Relaxed surfaces of ThRhCd2 (Fm-3m)

Miller indices refer to the conventional cell with roughly a = 7.0 Å. A slab's termination, or an adsorbate's site, needn't be the most stable one. Unless it was free, the lattice is the bulk crystal's, which may come from another functional.

A (311) slab (28 Cd, 14 Rh and 14 Th atoms), relaxed in r2SCAN with the first 26 atoms held:
56
Lattice="8.618 0 0 2.8727 9.5276 0 0 0 30.4713" pbc="T T F"
Th 1.436 2.165 12.053
Th 2.873 6.929 12.053
Cd 7.182 3.032 12.584
Cd 8.618 7.795 12.584
Rh 4.309 3.898 13.114
Rh 5.745 8.661 13.114
Cd 0 0 13.644
Cd 1.436 4.764 13.644
Th 5.745 0.866 14.175
Th 7.182 5.63 14.175
Cd 2.873 1.732 14.705
Cd 4.309 6.496 14.705
Rh 8.618 2.598 15.236
Rh 10.054 7.362 15.236
Cd 5.745 3.465 15.766
Cd 7.182 8.228 15.766
Th 2.873 4.331 16.296
Th 4.309 9.095 16.296
Cd 7.182 0.433 16.827
Cd 8.618 5.197 16.827
Rh 4.309 1.299 17.357
Rh 5.745 6.063 17.357
Cd 1.436 2.165 17.888
Cd 2.873 6.929 17.888
Th 7.182 3.032 18.418
Th 8.618 7.795 18.418
Cd 4.579 4.569 7.774
Th 5.738 7.995 8.227
Cd 4.912 1.386 8.278
Cd 7.394 5.265 8.883
Cd 1.763 4.732 9.404
Rh 3.873 6.742 9.429
Th 9.275 8.08 9.455
Cd 7.765 2.488 9.583
Rh 2.449 2.08 9.688
Cd 3.578 9.457 9.923
Th 4.653 3.575 10.785
Cd 4.057 0.209 10.954
Cd 6.144 6.768 11.147
Rh 6.92 0.371 11.271
Rh 8.532 5.254 11.453
Rh 2.958 9.47 19.018
Rh 1.698 4.826 19.201
Cd 5.346 7.957 19.324
Cd 4.561 4.988 19.517
Th 3.965 1.622 19.686
Cd 7.913 5.267 20.548
Rh 6.169 3.117 20.784
Cd 0.853 2.708 20.888
Th 2.215 6.644 21.017
Rh 7.617 7.983 21.042
Cd 6.855 0.465 21.067
Cd 4.097 9.459 21.588
Cd 3.706 3.81 22.193
Th 5.752 6.73 22.245
Cd 4.039 0.628 22.698

A (311) slab (14 Cd, 7 Rh and 7 Th atoms), relaxed in r2SCAN with the first 12 atoms held:
28
Lattice="4.9756 0 0 -2.4878 8.2511 0 0 0 29.9409" pbc="T T F"
Rh 2.488 2.25 12.053
Cd 0 7.501 12.584
Th 0 4.501 13.114
Cd 0 1.5 13.644
Rh 2.488 6.751 14.175
Cd 2.488 3.751 14.705
Th 2.488 0.75 15.236
Cd 0 6.001 15.766
Rh 0 3 16.296
Cd 0 0 16.827
Th 2.488 5.251 17.357
Cd 2.488 2.25 17.888
Cd 0 6.92 7.228
Cd 2.488 5.794 7.998
Rh 0 0.117 8.918
Th 2.488 0.765 9.707
Cd 2.488 3.984 10.033
Cd 0 2.508 10.608
Rh 0 5.469 10.599
Th 2.488 6.863 11.234
Rh 0 7.808 17.775
Cd 0 5.625 19.295
Th 0 2.31 19.372
Rh 2.488 4.099 20.229
Cd 2.488 0.222 20.505
Cd 2.488 6.716 20.959
Th 0 4.318 21.966
Cd 0 1.043 22.28

A (211) slab (16 Cd, 8 Rh and 8 Th atoms), relaxed in r2SCAN with the first 16 atoms held:
32
Lattice="4.9756 0 0 0 12.1877 0 0 0 25.6744" pbc="T T F"
Cd 0 1.016 10.683
Th 0 4.063 10.683
Cd 0 7.11 10.683
Rh 0 10.156 10.683
Th 2.488 0 12.119
Cd 2.488 3.047 12.119
Rh 2.488 6.094 12.119
Cd 2.488 9.141 12.119
Rh 0 2.031 13.555
Cd 0 5.078 13.555
Th 0 8.125 13.555
Cd 0 11.172 13.555
Cd 2.488 1.016 14.992
Th 2.488 4.063 14.992
Cd 2.488 7.11 14.992
Rh 2.488 10.156 14.992
Cd 0 2.601 7.62
Cd 0 7.965 7.799
Rh 0 5.275 8.228
Th 0 11.16 8.307
Cd 2.488 2.239 9.109
Th 2.488 5.804 9.051
Cd 2.488 9.062 9.228
Rh 2.488 11.751 9.537
Rh 0 8.562 16.137
Cd 0 11.251 16.446
Th 0 2.321 16.624
Cd 0 5.886 16.565
Rh 2.488 2.85 17.447
Th 2.488 9.153 17.367
Cd 2.488 0.16 17.875
Cd 2.488 5.524 18.055
